Relaxed structures from a DFT study of the aqueous oxidation of the Si-Si bond of Si(OH)-Si at a corner of a ten-atom cage cut from silicon and capped with H, as on a (111) face (a cluster model of silicon) by HO2⁻; 3 further explicit waters, multistep oxidation

They can include metastable forms and fragments. Learned potentials proposed many of the starting structures.

The reactants' complex (23 H, 6 O and 10 Si atoms, charge -1, singlet), relaxed in B3LYP-D4 in a continuum of water:
39
pbc="F F F"
O 0.089 1.748 1.007
Si 0.015 0.308 0.266
Si 2.057 -0.248 -0.782
Si 1.979 -2.335 -1.856
Si 0.302 -2.303 -3.496
Si -1.767 -1.823 -2.499
Si -2.253 -3.5 -0.932
Si -0.591 -3.537 0.723
Si 1.471 -4.007 -0.292
Si -0.487 -1.439 1.775
Si -1.649 0.255 -1.41
O -1.733 3.592 0.848
O -1.572 4.327 2.082
O -0.382 2.164 3.615
O 2.094 3.404 0.776
O 0.733 5.607 1.574
H 1.288 4.841 1.264
H 3.164 -0.269 0.22
H 2.418 0.788 -1.795
H 3.294 -2.637 -2.497
H 0.62 -1.271 -4.524
H 0.239 -3.621 -4.188
H -2.83 -1.799 -3.547
H -2.325 -4.826 -1.61
H -3.582 -3.241 -0.309
H -0.908 -4.601 1.722
H 1.415 -5.336 -0.966
H 2.541 -4.074 0.743
H 0.542 -1.5 2.856
H -1.795 -1.182 2.447
H -2.988 0.557 -0.821
H -1.386 1.311 -2.432
H -0.752 4.871 1.905
H -0.88 2.982 3.425
H -0.135 1.883 2.694
H -1.041 2.847 0.918
H 1.354 2.722 0.862
H 2.763 3.136 1.423
H 0.678 6.205 0.813

The products' complex (23 H, 6 O and 10 Si atoms, charge -1, singlet), relaxed in B3LYP-D4 in a continuum of water:
39
pbc="F F F"
O -0.615 1.355 -1.748
Si -0.247 0.374 -0.54
Si -1.542 -1.601 -0.553
Si -0.899 -3.066 1.165
Si 1.34 -3.677 0.82
Si 2.721 -1.786 0.986
Si 2.571 -1.01 3.195
Si 0.379 -0.364 3.724
Si -1.13 -2.115 3.302
Si -0.225 1.522 2.464
Si 2.065 -0.153 -0.573
O -0.596 1.071 0.93
O 1.011 2.436 -3.515
O -2.637 1.155 -3.422
O -1.452 3.907 -1.472
O -1.428 3.503 -4.47
H 0.451 1.97 -2.823
H -2.992 -1.276 -0.4
H -1.393 -2.336 -1.843
H -1.745 -4.298 1.135
H 1.482 -4.301 -0.527
H 1.761 -4.69 1.829
H 4.135 -2.193 0.731
H 3.485 0.149 3.401
H 3.009 -2.096 4.118
H 0.314 -0.006 5.173
H -2.523 -1.616 3.484
H -0.909 -3.185 4.316
H -1.423 2.178 3.052
H 0.882 2.517 2.445
H 2.894 1.07 -0.355
H 2.417 -0.678 -1.926
H 1.354 1.728 -4.08
H -3.446 1.348 -2.926
H -1.902 1.178 -2.737
H -1.545 4.087 -2.425
H -1.139 2.964 -1.468
H -0.514 3.208 -4.258
H -1.97 2.727 -4.208

An intermediate (23 H, 6 O and 10 Si atoms, charge -1, singlet), relaxed in B3LYP-D4 in a continuum of water:
39
pbc="F F F"
O 2.043 0.1 1.569
Si 0.847 -0.148 0.395
Si 1.061 2.355 0.035
Si -0.186 3.492 -1.613
Si -2.466 3.126 -1.226
Si -2.763 0.825 -0.903
Si -2.163 -0.325 -2.855
Si 0.044 0.194 -3.452
Si 0.258 2.515 -3.694
Si 1.536 -0.607 -1.818
Si -1.457 0.093 0.913
O 0.602 -1.927 0.831
O 1.795 -2.772 0.699
O 0.718 -2.868 4.837
O 2.705 -2.102 3.175
O -0.777 -3.382 2.633
H 0.339 -2.118 5.32
H 0.775 3.125 1.296
H 2.483 2.739 -0.277
H 0.07 4.965 -1.696
H -3.306 3.61 -2.36
H -2.925 3.85 -0.004
H -4.2 0.542 -0.603
H -3.094 0.034 -3.964
H -2.296 -1.795 -2.635
H 0.35 -0.471 -4.756
H 1.646 2.829 -4.144
H -0.666 3.02 -4.751
H 1.745 -2.052 -2.143
H 2.849 0.058 -2.089
H -1.581 1.133 1.98
H -2.161 -1.11 1.456
H 2.269 -0.656 2.151
H 0.084 -3.046 4.093
H -0.33 -2.806 1.957
H 3.586 -2.299 3.525
H 2.05 -2.373 3.871
H 2.209 -2.677 1.592
H -1.693 -3.069 2.656
